Relaxed point defects in ZnAlSbTe (Pmn21)

Each is one defect in a periodic cell, named by the atoms that it adds and removes. Nearby atoms may have rearranged, and its site needn't be the most stable one. Unless it was free, the lattice is the bulk crystal's, which may come from another functional.

Zn in place of one Sb atom (Al12Sb11Te12Zn13, charge -1), relaxed in r2SCAN+rVV10:
48
Lattice="0 8.6573 -6.1132 0 8.6573 6.1132 12.9944 0 0" pbc="T T T"
Te 6.459 9.688 -4.554
Te 10.778 9.736 -4.492
Te 2.142 9.767 -4.428
Zn 2.165 7.473 -3.074
Zn 10.826 7.458 -3.099
Al 6.447 11.93 -3.12
Zn 6.476 7.512 -2.964
Al 10.774 11.884 -2.824
Al 2.066 11.843 -2.611
Sb 4.28 3.225 -1.56
Sb 8.692 3.213 -1.578
Sb 12.983 3.227 -1.55
Zn 12.833 12.033 -1.591
Te 12.992 7.462 -1.514
Te 8.682 7.593 -1.472
Sb 4.411 11.87 -1.469
Sb 8.512 11.871 -1.514
Te 4.285 7.572 -1.428
Zn 0.148 9.872 -0.516
Al 0.068 14.085 -0.318
Zn 8.66 1.142 0.019
Zn 4.254 1.158 0.037
Al 8.678 5.364 -0.004
Zn 8.67 9.803 0.048
Al 8.681 14.046 -0.011
Al 4.354 14.054 0.023
Zn 12.976 1.234 0.126
Al 4.227 5.336 0.066
Al 12.966 5.314 0.079
Zn 4.371 9.789 0.079
Te 10.958 9.755 1.391
Sb 2.123 14.103 1.436
Sb 10.926 14.079 1.396
Sb 6.469 5.445 1.488
Te 2.111 9.731 1.459
Sb 6.525 14.134 1.542
Sb 10.795 5.368 1.606
Te 6.518 9.682 1.629
Sb 2.087 5.304 1.695
Zn 2.111 7.544 3.017
Zn 10.859 7.579 2.984
Al 2.127 11.938 2.981
Al 10.857 11.926 2.961
Zn 6.476 7.48 3.125
Al 6.486 11.947 3.064
Te 4.282 7.61 4.629
Te 8.684 7.612 4.603
Te 12.979 7.782 4.614

Zn in place of one Sb atom (Al12Sb11Te12Zn13, charge +2, atomic moments summing to 0.4 μB), relaxed in r2SCAN+rVV10:
48
Lattice="0 8.6573 -6.1132 0 8.6573 6.1132 12.9944 0 0" pbc="T T T"
Te 2.195 9.636 -4.607
Te 6.516 9.684 -4.535
Te 10.863 9.72 -4.517
Al 2.274 11.845 -3.212
Al 10.602 11.977 -3.218
Zn 2.21 7.457 -3.091
Al 6.489 11.917 -3.102
Zn 6.487 7.482 -3.042
Zn 10.769 7.533 -2.999
Zn 0.157 12.464 -1.9
Sb 0.003 3.209 -1.564
Sb 4.335 3.202 -1.559
Sb 8.665 3.207 -1.551
Te 0.014 7.59 -1.552
Te 4.324 7.56 -1.504
Te 8.64 7.582 -1.469
Sb 4.327 11.843 -1.542
Sb 8.642 11.889 -1.502
Al 0.049 5.363 -0.055
Zn 4.387 1.122 -0.012
Zn 0.015 1.173 0.022
Zn 8.661 1.157 0.027
Al 4.364 5.35 -0.024
Al 8.655 5.35 -0.012
Zn 4.377 9.749 -0.022
Zn 8.613 9.768 -0.009
Al 4.319 14.026 -0.047
Al 8.611 14.083 -0.018
Al 12.879 14.146 0.018
Zn 0.019 9.281 0.39
Sb 2.128 14.04 1.438
Sb 6.512 5.44 1.523
Sb 2.179 5.451 1.512
Sb 10.892 5.516 1.501
Sb 6.459 14.088 1.502
Sb 10.748 14.128 1.533
Te 2.241 9.697 1.584
Te 6.497 9.7 1.567
Te 10.777 9.756 1.553
Al 2.164 11.938 3.043
Al 6.496 11.932 3.03
Zn 2.201 7.487 3.121
Zn 6.51 7.513 3.066
Zn 10.814 7.567 3.1
Al 10.83 11.97 3.059
Te 4.363 7.587 4.618
Te 8.664 7.628 4.626
Te 12.991 7.65 4.609

Al in place of one Te atom (Al13Sb12Te11Zn12, charge +1), relaxed in r2SCAN+rVV10:
48
Lattice="0 8.6573 -6.1132 0 8.6573 6.1132 12.9944 0 0" pbc="T T T"
Te 2.101 9.676 -4.639
Te 10.82 9.724 -4.56
Te 6.489 9.713 -4.536
Zn 2.174 7.522 -3.077
Zn 10.835 7.515 -3.064
Al 2.166 11.84 -3.096
Al 6.495 11.932 -3.067
Zn 6.499 7.514 -3.018
Al 10.816 11.896 -3.044
Sb 4.346 3.232 -1.554
Sb 0.002 3.297 -1.556
Sb 0.009 11.692 -1.59
Sb 4.323 11.855 -1.562
Sb 8.686 3.258 -1.547
Te 0.011 7.588 -1.518
Te 4.314 7.615 -1.489
Te 8.688 7.613 -1.488
Sb 8.653 11.883 -1.537
Zn 12.892 1.15 -0.157
Al 0.057 13.862 -0.175
Al 0.002 5.426 -0.03
Al 4.345 5.392 -0.02
Al 8.668 5.41 0.003
Zn 0.006 9.699 0.033
Zn 4.334 9.8 0.027
Zn 8.649 9.804 0.019
Al 4.343 14.003 -0.011
Al 8.676 14.036 -0.001
Zn 4.319 1.195 0.052
Zn 8.654 1.215 0.056
Sb 10.896 14.136 1.432
Sb 2.149 5.371 1.508
Sb 10.865 5.413 1.54
Sb 6.501 5.451 1.522
Sb 2.157 14.104 1.468
Sb 6.507 14.113 1.515
Te 2.148 9.727 1.6
Te 6.498 9.716 1.581
Te 10.848 9.771 1.581
Zn 2.568 7.486 2.856
Zn 10.507 7.56 2.88
Al 6.515 11.957 3.048
Al 10.845 12.022 3.042
Zn 6.505 7.522 3.068
Al 2.172 11.978 3.059
Te 4.378 7.615 4.692
Te 8.651 7.645 4.683
Al 12.825 7.547 5.017

Al in place of one Te atom (Al13Sb12Te11Zn12, charge +3), relaxed in r2SCAN+rVV10:
48
Lattice="0 8.6573 -6.1132 0 8.6573 6.1132 12.9944 0 0" pbc="T T T"
Te 2.195 9.67 -4.534
Te 6.492 9.72 -4.543
Te 10.793 9.666 -4.537
Al 6.489 11.931 -3.082
Zn 2.181 7.486 -2.994
Zn 6.498 7.544 -3.011
Zn 10.815 7.483 -2.998
Al 10.767 11.84 -3.014
Al 2.21 11.852 -3.024
Sb 0.001 3.252 -1.604
Sb 4.324 3.288 -1.523
Sb 8.679 3.284 -1.515
Te -0.001 7.642 -1.497
Te 4.33 7.673 -1.458
Te 8.67 7.662 -1.456
Sb 12.986 11.813 -1.544
Sb 4.357 11.9 -1.521
Sb 8.617 11.895 -1.517
Al 0.005 5.422 -0.101
Zn 4.346 1.224 0.03
Zn 8.638 1.215 0.033
Al 4.43 5.466 -0.027
Al 8.585 5.461 -0.016
Al 0.007 13.993 0.009
Al 4.374 14.058 -0.009
Al 8.634 14.059 -0.012
Zn 0.012 9.727 0.105
Zn 8.629 9.843 0.058
Zn 4.367 9.851 0.06
Zn 12.992 1.579 0.325
Sb 2.139 5.372 1.509
Sb 10.88 5.365 1.531
Sb 6.505 14.148 1.538
Sb 10.821 14.148 1.465
Sb 2.189 14.153 1.467
Sb 6.502 5.501 1.596
Te 2.164 9.757 1.595
Te 6.499 9.758 1.626
Te 10.841 9.757 1.586
Zn 2.457 7.549 2.925
Zn 10.507 7.551 2.904
Al 2.19 12.005 3.043
Al 10.806 12.001 3.044
Zn 6.482 7.589 3.119
Al 6.501 12.001 3.073
Al 0.024 6.043 3.476
Te 4.333 7.647 4.686
Te 8.645 7.649 4.676

Al in place of one Te atom (Al13Sb12Te11Zn12, charge +5), relaxed in r2SCAN+rVV10:
48
Lattice="0 8.6573 -6.1132 0 8.6573 6.1132 12.9944 0 0" pbc="T T T"
Te 2.192 9.692 -4.526
Te 6.49 9.738 -4.528
Te 10.793 9.686 -4.53
Al 6.492 11.949 -3.104
Zn 2.198 7.546 -2.96
Zn 10.803 7.542 -2.96
Zn 6.5 7.585 -3.009
Al 10.689 11.847 -3.023
Al 2.297 11.856 -3.024
Sb 0.001 3.239 -1.599
Sb 4.363 3.257 -1.5
Sb 8.632 3.26 -1.511
Te 0.003 7.676 -1.499
Te 4.341 7.702 -1.456
Te 8.66 7.7 -1.456
Sb 12.987 11.818 -1.519
Sb 4.399 11.923 -1.5
Sb 8.585 11.922 -1.501
Al 0.001 5.431 -0.144
Al 4.557 5.468 -0.12
Al 8.429 5.466 -0.129
Al 4.388 14.081 -0.015
Al 8.604 14.082 -0.015
Zn 4.355 1.225 0.069
Zn 8.622 1.234 0.069
Zn 4.402 9.861 0.051
Zn 8.594 9.861 0.05
Zn 12.99 1.592 0.34
Zn 0.007 9.564 0.261
Al 12.99 13.726 0.373
Sb 2.207 5.436 1.475
Sb 10.781 5.421 1.469
Sb 2.252 14.194 1.535
Sb 10.737 14.188 1.538
Sb 6.498 5.554 1.642
Te 2.209 9.841 1.577
Te 6.501 9.773 1.628
Te 10.792 9.827 1.573
Sb 6.496 14.191 1.553
Zn 2.655 7.636 2.826
Zn 10.382 7.624 2.838
Al 12.987 5.185 2.894
Al 6.49 12.017 3.03
Al 2.223 12.041 3.102
Al 10.777 12.028 3.095
Zn 6.516 7.649 3.162
Te 4.37 7.679 4.708
Te 8.657 7.682 4.71

Al in place of one Te atom (Al13Sb12Te11Zn12, charge -3), relaxed in r2SCAN+rVV10:
48
Lattice="0 8.6573 -6.1132 0 8.6573 6.1132 12.9944 0 0" pbc="T T T"
Te 2.171 9.736 -4.512
Te 6.494 9.702 -4.528
Te 10.832 9.746 -4.513
Zn 2.158 7.491 -3.073
Zn 10.842 7.5 -3.076
Al 2.152 11.971 -3.085
Al 6.501 11.969 -3.094
Al 10.852 11.978 -3.085
Zn 6.497 7.492 -3.018
Sb 4.332 3.169 -1.574
Sb 8.655 3.174 -1.572
Sb 4.34 11.936 -1.568
Sb 8.662 11.939 -1.568
Sb 12.986 3.157 -1.512
Te 0.003 7.621 -1.489
Te 4.327 7.597 -1.484
Te 8.671 7.604 -1.489
Sb 0.006 11.911 -1.527
Al 0.007 14.236 -0.162
Zn 0.007 0.915 -0.064
Al 12.992 5.356 -0.066
Zn 4.31 1.103 0.027
Zn 8.686 1.118 0.041
Al 4.309 5.337 -0.041
Al 8.687 5.344 -0.043
Zn 12.992 9.837 0.008
Zn 4.307 9.852 -0.013
Zn 8.686 9.854 -0.014
Al 4.306 14.075 0.013
Al 8.696 14.085 0.008
Sb 2.17 5.476 1.48
Sb 6.499 5.46 1.466
Sb 10.823 5.487 1.482
Te 2.19 9.676 1.536
Te 6.497 9.679 1.532
Te 10.802 9.686 1.535
Sb 2.124 14.051 1.514
Sb 6.502 14.093 1.509
Sb 10.877 14.06 1.511
Al 2.135 11.89 3.031
Al 6.495 11.898 3.014
Al 10.848 11.898 3.029
Zn 6.497 7.487 3.137
Zn 1.913 7.479 3.208
Zn 11.073 7.492 3.213
Te 4.312 7.591 4.598
Te 8.68 7.611 4.603
Al -0.001 7.673 4.621

Al in place of one Te atom (Al13Sb12Te11Zn12, charge +2, atomic moments summing to 0.4 μB), relaxed in r2SCAN+rVV10:
48
Lattice="0 8.6573 -6.1132 0 8.6573 6.1132 12.9944 0 0" pbc="T T T"
Te 2.202 9.665 -4.532
Te 6.491 9.703 -4.54
Te 10.797 9.659 -4.537
Al 6.495 11.93 -3.09
Zn 2.171 7.466 -3.012
Zn 6.503 7.523 -3.003
Zn 10.837 7.472 -2.999
Al 10.814 11.844 -3.004
Al 2.203 11.872 -3.038
Sb 0.01 3.233 -1.611
Sb 4.334 3.265 -1.531
Sb 8.673 3.274 -1.49
Te 0.009 7.604 -1.48
Te 4.331 7.635 -1.471
Te 8.684 7.634 -1.457
Sb 0.016 11.784 -1.546
Sb 4.362 11.891 -1.537
Sb 8.632 11.889 -1.536
Al 0.056 5.384 -0.065
Zn 4.347 1.182 0.009
Zn 8.635 1.184 0.032
Al 4.405 5.434 -0.01
Al 8.668 5.455 0.035
Zn 4.398 9.828 0.023
Zn 8.63 9.829 0.032
Al 8.632 14.04 -0.006
Al 12.94 13.971 -0.037
Al 4.329 14.057 -0.023
Zn 0.041 9.741 0.063
Zn 0.007 1.557 0.312
Sb 2.182 5.381 1.518
Te 2.206 9.764 1.545
Sb 2.139 14.13 1.453
Sb 6.479 14.142 1.519
Sb 10.803 14.111 1.495
Sb 10.941 5.38 1.576
Sb 6.523 5.481 1.563
Te 6.513 9.748 1.62
Te 10.846 9.77 1.553
Zn 2.26 7.59 2.947
Zn 10.516 7.594 2.895
Al 2.202 11.985 3.023
Zn 6.445 7.558 3.098
Al 6.506 11.998 3.069
Al 10.795 11.976 3.065
Al 12.988 6.625 3.757
Te 4.276 7.631 4.639
Te 8.629 7.626 4.66

Al in place of one Te atom (Al13Sb12Te11Zn12, charge +4, atomic moments summing to 0.4 μB), relaxed in r2SCAN+rVV10:
48
Lattice="0 8.6573 -6.1132 0 8.6573 6.1132 12.9944 0 0" pbc="T T T"
Te 2.193 9.682 -4.54
Te 6.497 9.728 -4.53
Te 10.795 9.682 -4.538
Al 6.488 11.942 -3.09
Zn 2.19 7.509 -2.997
Zn 10.811 7.512 -2.991
Zn 6.497 7.559 -3.001
Al 2.245 11.841 -3.02
Al 10.731 11.844 -3.018
Sb 0.001 3.261 -1.601
Sb 4.337 3.281 -1.509
Sb 8.671 3.287 -1.514
Te 0.007 7.649 -1.511
Te 4.328 7.675 -1.454
Te 8.671 7.673 -1.456
Sb 12.985 11.734 -1.544
Sb 4.374 11.91 -1.509
Sb 8.601 11.91 -1.509
Al 0.001 5.435 -0.103
Al 4.474 5.466 -0.045
Al 8.524 5.466 -0.05
Zn 8.62 9.85 0.047
Al 4.378 14.067 -0.008
Al 8.616 14.072 -0.012
Zn 4.359 1.23 0.054
Zn 8.633 1.237 0.051
Zn 4.374 9.851 0.053
Al 12.991 13.902 0.069
Zn 0.008 9.641 0.17
Zn 12.99 1.596 0.328
Sb 2.142 5.392 1.518
Sb 10.861 5.396 1.529
Sb 2.194 14.168 1.471
Sb 6.498 14.168 1.546
Sb 10.798 14.177 1.47
Sb 6.502 5.529 1.623
Te 2.181 9.791 1.588
Te 6.502 9.773 1.622
Te 10.819 9.789 1.58
Zn 2.585 7.586 2.865
Zn 10.414 7.59 2.868
Al 10.805 12.025 3.046
Zn 6.499 7.626 3.135
Al 2.201 12.025 3.06
Al 6.498 12.014 3.055
Al 0.006 5.611 3.341
Te 4.363 7.667 4.703
Te 8.637 7.673 4.701

Al in place of one Zn atom (Al25Sb24Te24Zn23, charge +1), relaxed in r2SCAN+rVV10:
96
Lattice="0 8.6573 -12.2264 0 -8.6573 -12.2264 -12.9944 8.6573 0" pbc="T T T"
Te -2.165 1.046 -22.878
Al -6.495 3.282 -21.42
Al -2.157 3.321 -21.398
Zn -10.844 7.461 -21.354
Sb -8.659 3.221 -19.898
Sb -4.331 3.217 -19.895
Sb 0 3.221 -19.878
Te -0.002 -1.05 -19.807
Te -8.67 7.618 -19.832
Al 0 -3.287 -18.355
Al -8.667 5.384 -18.367
Al -4.328 5.392 -18.368
Zn -4.334 1.154 -18.319
Zn -0.005 1.152 -18.305
Zn -8.669 9.811 -18.319
Sb -6.497 5.437 -16.854
Sb -2.165 -3.217 -16.835
Te -6.499 1.043 -16.774
Te -2.171 1.049 -16.765
Sb -10.829 5.441 -16.834
Sb -2.165 5.44 -16.835
Te -10.831 9.706 -16.766
Te -6.501 9.7 -16.774
Zn -6.488 -1.159 -15.279
Zn -2.172 -1.151 -15.263
Al -10.796 3.267 -15.321
Al -6.491 3.275 -15.321
Al -2.172 3.275 -15.302
Zn -10.821 7.507 -15.263
Zn -6.507 7.498 -15.279
Zn -2.208 7.519 -15.287
Al -10.823 11.932 -15.302
Sb 0 -5.408 -13.797
Sb -8.651 3.229 -13.786
Sb -4.338 3.219 -13.785
Sb 0 3.224 -13.791
Sb -8.657 11.877 -13.785
Te -8.652 -1.052 -13.717
Te -4.335 -1.044 -13.715
Te 0.001 -1.042 -13.719
Te -8.659 7.613 -13.714
Te -4.344 7.607 -13.716
Al -4.339 -3.263 -12.251
Al -8.656 5.393 -12.252
Al -4.34 5.379 -12.253
Al -8.655 14.035 -12.252
Al -0.001 -7.52 -12.204
Al 0 -3.238 -12.222
Zn -8.634 1.153 -12.241
Zn -4.343 1.154 -12.212
Zn -0.003 1.161 -12.208
Al 0 5.35 -12.214
Zn -8.657 9.813 -12.213
Zn -4.36 9.815 -12.241
Sb -6.497 -3.213 -10.724
Sb -2.173 -3.199 -10.725
Te -10.83 1.048 -10.653
Te -2.173 1.05 -10.665
Te -6.507 1.052 -10.652
Sb -6.498 5.444 -10.725
Sb -2.176 5.426 -10.726
Sb -10.821 5.459 -10.726
Te -10.825 9.708 -10.665
Te -6.489 9.71 -10.655
Sb -10.819 14.084 -10.725
Zn -6.497 -1.151 -9.152
Al -10.838 3.321 -9.173
Al -6.5 3.283 -9.193
Al -2.171 3.264 -9.189
Zn -6.495 7.507 -9.153
Al -10.824 11.922 -9.189
Zn -2.163 -1.135 -9.144
Zn -10.825 7.522 -9.145
Zn -2.153 7.459 -9.128
Sb -8.665 3.217 -7.668
Sb -4.336 3.221 -7.671
Sb 0 3.222 -7.677
Te -4.332 -1.041 -7.605
Te -12.992 7.615 -7.599
Te -8.659 7.617 -7.604
Te -4.325 7.617 -7.604
Al -0.001 -3.261 -6.13
Zn -4.346 1.155 -6.104
Zn -0.001 1.161 -6.106
Al -8.667 5.391 -6.141
Al -4.328 5.383 -6.14
Zn -8.655 9.814 -6.104
Te -2.169 1.053 -4.557
Sb -10.83 5.438 -4.61
Sb -6.497 5.437 -4.627
Te -10.827 9.707 -4.555
Al -6.504 3.275 -3.095
Al -2.198 3.268 -3.095
Zn -10.789 7.515 -3.059
Sb -4.344 3.232 -1.561
Te -0.001 -1.049 -1.491

Te in place of one Sb atom (Al24Sb23Te25Zn24, charge +1), relaxed in r2SCAN+rVV10:
96
Lattice="0 8.6573 -12.2264 0 -8.6573 -12.2264 -12.9944 8.6573 0" pbc="T T T"
Te -2.154 1.042 -22.877
Al -2.231 3.277 -21.465
Al -6.494 3.274 -21.427
Zn -10.808 7.492 -21.38
Sb -8.654 3.217 -19.895
Sb -4.332 3.215 -19.877
Te 0 3.225 -19.89
Te -12.993 7.603 -19.846
Te -8.658 7.607 -19.826
Al 0 -3.283 -18.352
Al -8.66 5.379 -18.364
Al -4.347 5.398 -18.369
Zn -0.001 1.045 -18.258
Zn -4.351 1.135 -18.318
Zn -8.644 9.792 -18.318
Sb -2.17 -3.222 -16.844
Te -6.502 1.042 -16.764
Te -2.177 1.055 -16.773
Sb -10.824 5.435 -16.844
Sb -6.5 5.437 -16.834
Sb -2.184 5.428 -16.84
Te -10.818 9.713 -16.773
Te -6.493 9.699 -16.763
Zn -6.496 -1.157 -15.259
Zn -2.163 -1.164 -15.269
Al -10.826 3.274 -15.309
Al -6.499 3.272 -15.305
Al -2.166 3.275 -15.29
Zn -10.832 7.493 -15.269
Zn -6.497 7.5 -15.259
Zn -2.158 7.51 -15.268
Al -10.828 11.932 -15.29
Sb 0 -5.437 -13.793
Sb -8.666 3.218 -13.783
Sb -4.336 3.217 -13.782
Sb 0 3.221 -13.778
Sb -8.658 11.874 -13.782
Te -8.67 -1.052 -13.713
Te -4.323 -1.047 -13.712
Te 0 -1.041 -13.716
Te -8.671 7.611 -13.712
Te -4.322 7.605 -13.713
Al -4.333 -3.278 -12.252
Al 0.001 -3.276 -12.269
Al -8.661 5.38 -12.252
Zn -0.002 -7.499 -12.226
Zn -8.659 1.153 -12.213
Zn -4.335 1.153 -12.208
Zn -0.002 1.154 -12.206
Al -4.334 5.38 -12.248
Al 0 5.383 -12.242
Zn -8.664 9.81 -12.208
Zn -4.338 9.809 -12.212
Al -8.659 14.038 -12.248
Sb -6.492 -3.217 -10.726
Sb -2.152 -3.204 -10.726
Te -10.843 1.043 -10.651
Te -6.503 1.047 -10.659
Te -2.168 1.05 -10.659
Sb -6.501 5.44 -10.726
Sb -2.168 5.434 -10.726
Sb -10.841 5.454 -10.725
Te -10.83 9.707 -10.658
Te -6.495 9.704 -10.659
Sb -10.825 14.09 -10.727
Zn -6.497 -1.153 -9.158
Zn -2.182 -1.14 -9.15
Al -10.762 3.278 -9.239
Al -6.5 3.274 -9.201
Al -2.171 3.274 -9.188
Zn -6.495 7.504 -9.158
Zn -2.184 7.492 -9.152
Al -10.822 11.931 -9.188
Zn -10.812 7.518 -9.148
Sb -8.663 3.214 -7.65
Sb -4.34 3.218 -7.669
Sb 0 3.22 -7.674
Te -4.336 -1.04 -7.602
Te -0.001 -1.049 -7.612
Te -8.657 7.617 -7.602
Te -4.336 7.607 -7.599
Al 0 -3.202 -6.08
Zn -4.333 1.156 -6.094
Zn -0.002 1.162 -6.088
Al -8.646 5.398 -6.142
Al -4.334 5.379 -6.137
Zn -8.665 9.812 -6.093
Sb -10.809 5.428 -4.614
Sb -6.493 5.437 -4.607
Te -2.168 1.046 -4.548
Te -10.83 9.703 -4.548
Al -6.495 3.272 -3.078
Al -2.168 3.273 -3.082
Zn -10.832 7.509 -3.042
Sb -4.328 3.217 -1.556
Te -12.993 7.606 -1.486

Sb in place of one Te atom (Al24Sb25Te23Zn24, charge -1), relaxed in r2SCAN+rVV10:
96
Lattice="0 8.6573 -12.2264 0 -8.6573 -12.2264 -12.9944 8.6573 0" pbc="T T T"
Te -2.167 1.055 -22.881
Al -6.498 3.28 -21.41
Al -2.154 3.292 -21.417
Zn -10.838 7.505 -21.384
Sb -8.667 3.214 -19.891
Sb -4.327 3.228 -19.894
Sb 0 3.228 -19.88
Te 0 -1.044 -19.819
Te -8.678 7.61 -19.826
Al 0 -3.276 -18.368
Al -8.668 5.381 -18.361
Al -4.321 5.397 -18.358
Zn -4.328 1.158 -18.325
Zn -0.001 1.162 -18.329
Zn -8.669 9.815 -18.325
Sb -2.163 -3.221 -16.833
Te -6.494 1.045 -16.774
Te -2.164 1.052 -16.764
Sb -10.831 5.436 -16.833
Sb -6.497 5.437 -16.845
Sb -2.156 5.425 -16.838
Te -10.832 9.709 -16.764
Te -6.501 9.703 -16.775
Zn -6.494 -1.156 -15.267
Zn -2.163 -1.153 -15.264
Al -10.824 3.272 -15.295
Al -6.497 3.275 -15.311
Al -2.171 3.282 -15.297
Zn -10.828 7.504 -15.264
Zn -6.494 7.502 -15.267
Zn -2.167 7.499 -15.28
Al -10.824 11.939 -15.295
Sb -0.001 -5.424 -13.776
Sb -8.654 3.221 -13.78
Sb -4.34 3.22 -13.781
Sb -0.001 3.211 -13.776
Sb -8.654 11.876 -13.78
Te -8.662 -1.049 -13.709
Te -4.332 -1.047 -13.709
Te -12.993 7.608 -13.708
Te -8.657 7.609 -13.71
Te -4.329 7.608 -13.708
Al 0 5.383 -12.251
Zn -0.003 -7.5 -12.213
Al -4.331 -3.279 -12.241
Al 0 -3.273 -12.223
Zn -8.666 1.153 -12.206
Zn -4.329 1.16 -12.205
Zn -0.006 1.151 -12.189
Al -8.663 5.378 -12.242
Al -4.329 5.381 -12.243
Zn -8.671 9.815 -12.203
Zn -4.336 9.811 -12.206
Al -8.665 14.039 -12.243
Sb -6.502 -3.212 -10.719
Sb -2.179 -3.198 -10.718
Te -2.184 1.043 -10.657
Te -10.833 1.055 -10.654
Te -6.502 1.051 -10.651
Sb -6.493 5.444 -10.719
Sb -2.162 5.432 -10.722
Sb -10.815 5.459 -10.719
Te -10.818 9.701 -10.659
Te -6.497 9.708 -10.651
Sb -10.832 14.09 -10.722
Al -10.84 3.293 -9.19
Al -6.497 3.279 -9.184
Al -2.152 3.264 -9.186
Zn -2.155 7.505 -9.158
Al -10.842 11.921 -9.186
Zn -6.498 -1.149 -9.137
Zn -2.08 -1.15 -9.089
Zn -10.915 7.509 -9.092
Zn -6.497 7.507 -9.138
Sb -8.667 3.228 -7.667
Sb -4.328 3.215 -7.665
Te -4.336 -1.047 -7.609
Sb 0.001 -1.028 -7.593
Sb 0 3.211 -7.644
Te -8.659 7.612 -7.61
Te -4.315 7.61 -7.6
Al 0.001 -3.214 -6.17
Zn -4.318 1.14 -6.092
Al -8.674 5.398 -6.132
Al -4.327 5.381 -6.135
Zn -12.992 9.733 -6.13
Zn -8.677 9.797 -6.09
Sb -10.838 5.424 -4.61
Sb -6.498 5.437 -4.619
Te -2.163 1.06 -4.531
Te -10.832 9.718 -4.529
Al -6.497 3.275 -3.085
Al -2.171 3.271 -3.069
Zn -10.826 7.499 -3.053
Sb -4.341 3.223 -1.553
Te 0.001 -1.046 -1.487

Zn in place of one Al atom (Al23Sb24Te24Zn25, charge -1), relaxed in r2SCAN+rVV10:
96
Lattice="0 8.6573 -12.2264 0 -8.6573 -12.2264 -12.9944 8.6573 0" pbc="T T T"
Te -2.161 1.058 -22.887
Al -6.498 3.281 -21.427
Al -2.174 3.313 -21.443
Zn -10.832 7.509 -21.393
Sb -8.665 3.223 -19.905
Sb -4.334 3.223 -19.905
Te 0 -1.047 -19.83
Te -8.667 7.613 -19.834
Al 0 -3.272 -18.358
Al -8.672 5.385 -18.366
Al -4.335 5.387 -18.374
Zn -4.334 1.162 -18.332
Zn -0.001 1.168 -18.337
Zn -8.66 9.82 -18.332
Sb -2.165 5.435 -16.854
Sb -2.165 -3.216 -16.835
Te -6.495 1.048 -16.77
Te -2.17 1.05 -16.786
Sb -10.829 5.44 -16.836
Sb -6.499 5.436 -16.849
Te -10.824 9.709 -16.787
Te -6.499 9.705 -16.77
Zn -6.486 -1.159 -15.267
Zn -2.127 -1.144 -15.253
Al -10.857 3.267 -15.3
Al -6.506 3.278 -15.305
Al -2.164 3.274 -15.318
Zn -10.865 7.514 -15.257
Zn -6.508 7.498 -15.267
Zn -2.162 7.502 -15.283
Al -10.83 11.931 -15.317
Sb 0 -5.406 -13.777
Sb -8.672 3.232 -13.787
Sb -4.33 3.222 -13.793
Sb 0 3.222 -13.791
Sb -8.663 11.878 -13.792
Te -4.323 -1.053 -13.719
Te -8.666 -1.049 -13.725
Te -12.992 7.604 -13.719
Te -8.671 7.604 -13.719
Te -4.328 7.609 -13.724
Zn 0 -3.283 -12.268
Zn -0.001 1.125 -12.253
Al -4.326 5.384 -12.256
Al 0 5.386 -12.266
Al -8.668 14.04 -12.256
Zn -0.002 -7.479 -12.245
Al -4.307 -3.273 -12.224
Zn -8.673 1.161 -12.221
Zn -4.321 1.151 -12.22
Al -8.687 5.385 -12.224
Zn -8.673 9.808 -12.218
Zn -4.32 9.819 -12.219
Sb -2.128 -3.217 -10.76
Sb -10.865 5.441 -10.76
Sb -6.502 -3.218 -10.739
Te -2.157 1.041 -10.666
Te -10.835 1.058 -10.663
Te -6.496 1.054 -10.669
Sb -6.492 5.439 -10.739
Sb -2.161 5.436 -10.732
Te -10.838 9.7 -10.667
Te -6.497 9.71 -10.669
Sb -10.833 14.093 -10.732
Zn -6.5 -1.155 -9.165
Zn -2.174 -1.186 -9.173
Al -10.82 3.312 -9.217
Al -6.495 3.281 -9.2
Al -2.163 3.266 -9.204
Zn -10.815 7.473 -9.175
Zn -6.495 7.502 -9.165
Zn -2.163 7.509 -9.166
Al -10.831 11.923 -9.204
Sb 0 -5.432 -7.692
Sb -8.66 3.223 -7.679
Sb -4.329 3.224 -7.677
Sb 0 3.223 -7.673
Te -4.34 -1.042 -7.608
Te -12.991 7.607 -7.616
Te -8.653 7.616 -7.607
Te -4.328 7.613 -7.608
Al 0.001 -3.276 -6.154
Zn 0 1.147 -6.108
Zn -4.337 1.155 -6.105
Al -8.658 5.386 -6.147
Al -4.322 5.386 -6.139
Zn -8.657 9.813 -6.105
Te -2.172 1.048 -4.561
Sb -10.827 5.435 -4.628
Sb -6.495 5.436 -4.622
Te -10.822 9.705 -4.562
Al -6.488 3.277 -3.078
Al -2.137 3.267 -3.074
Zn -10.832 7.502 -3.057
Sb -4.32 3.232 -1.561
Te 0 -1.047 -1.497
